Relaxed structures from a DFT study of the aqueous cleavage of the Ge-H bond of Ge(SiH3)2(OH)-H (a cluster model of SiGe) by OH⁻; 3 further explicit waters

They can include metastable forms and fragments. Learned potentials proposed many of the starting structures.

The reactants' complex (1 Ge, 15 H, 5 O and 2 Si atoms, charge -1, singlet), relaxed in B3LYP-D4 in a continuum of water:
23
pbc="F F F"
O -0.501 0.036 0.98
Ge 1.095 0.7 0.523
Si 0.767 2.846 -0.507
Si 2.177 -0.832 -0.982
H 1.972 0.866 1.799
O -1.919 -0.323 -1.185
O -2.101 1.733 2.156
O -0.421 -2.483 1.612
O -1.217 -3.035 -1.016
H -1.369 -0.149 -0.347
H 2.055 3.426 -0.976
H -0.131 2.706 -1.686
H 0.14 3.813 0.435
H 3.54 -0.351 -1.341
H 1.393 -0.966 -2.238
H 2.311 -2.183 -0.373
H -1.469 0.175 -1.884
H -1.473 1.081 1.699
H -2.542 2.197 1.431
H -0.425 -1.484 1.401
H 0.505 -2.696 1.799
H -0.897 -2.969 -0.087
H -1.493 -2.111 -1.212

The products' complex (1 Ge, 15 H, 5 O and 2 Si atoms, charge -1, singlet), relaxed in B3LYP-D4 in a continuum of water:
23
pbc="F F F"
O -0.57 1.712 0.067
Ge 0.148 0.148 -0.661
Si 2.388 0.706 -1.364
Si -1.467 -0.328 -2.383
H 1.348 2.201 2.633
O 0.165 -1.089 0.586
O 2.489 -1.537 1.679
O -2.995 0.953 1.233
O -2.161 -1.702 1.525
H 0.004 2.061 0.768
H 2.349 1.652 -2.512
H 3.137 1.345 -0.251
H 3.112 -0.521 -1.789
H -0.973 -1.442 -3.235
H -1.694 0.86 -3.248
H -2.761 -0.736 -1.776
H 2.911 -2.202 1.117
H 1.585 -1.369 1.248
H 1.759 1.773 2.155
H -2.791 -0.003 1.356
H -2.168 1.306 0.831
H -1.238 -1.49 1.134
H -2.576 -2.298 0.885

An intermediate (1 Ge, 15 H, 5 O and 2 Si atoms, charge -1, singlet), relaxed in B3LYP-D4 in a continuum of water:
23
pbc="F F F"
O 0.13 2.171 -0.132
Ge 0.489 0.2 -0.735
Si 1.197 0.961 -2.887
Si -1.821 -0.32 -0.384
H 1.502 0.182 0.424
O 1.034 -1.757 -1.045
O 0.369 -2.771 1.292
O 0.196 -0.755 3.246
O -0.408 1.874 2.419
H -0.581 2.588 -0.641
H 0.261 1.994 -3.409
H 1.271 -0.137 -3.891
H 2.548 1.585 -2.803
H -2.17 -0.335 1.061
H -2.199 -1.642 -0.956
H -2.674 0.715 -1.034
H 0.538 -2.15 -1.779
H 0.61 -2.443 0.368
H -0.483 -3.22 1.188
H -0.007 0.128 2.866
H 0.229 -1.384 2.492
H -0.214 2.04 1.44
H 0.182 2.474 2.898

An intermediate (1 Ge, 15 H, 5 O and 2 Si atoms, charge -1, singlet), relaxed in B3LYP-D4 in a continuum of water:
23
pbc="F F F"
O 0.376 1.152 -0.92
Ge 0.669 -0.545 -0.29
Si 2.737 -0.436 0.918
Si 0.358 -2.08 -2.121
H -2.691 -1.007 -0.28
O -0.63 -0.842 0.95
O 0.479 2.903 1.237
O -2.27 1.013 -1.655
O -0.673 0.978 2.951
H -0.549 1.197 -1.274
H 2.538 0.327 2.174
H 3.763 0.233 0.079
H 3.185 -1.815 1.238
H -0.713 -1.584 -3.019
H -0.008 -3.418 -1.592
H 1.625 -2.192 -2.89
H -1.54 -0.934 0.463
H 0.073 2.315 1.911
H 0.462 2.348 0.423
H -2.41 0.744 -2.576
H -2.472 0.176 -1.113
H -0.71 0.293 2.231
H -1.599 1.176 3.156
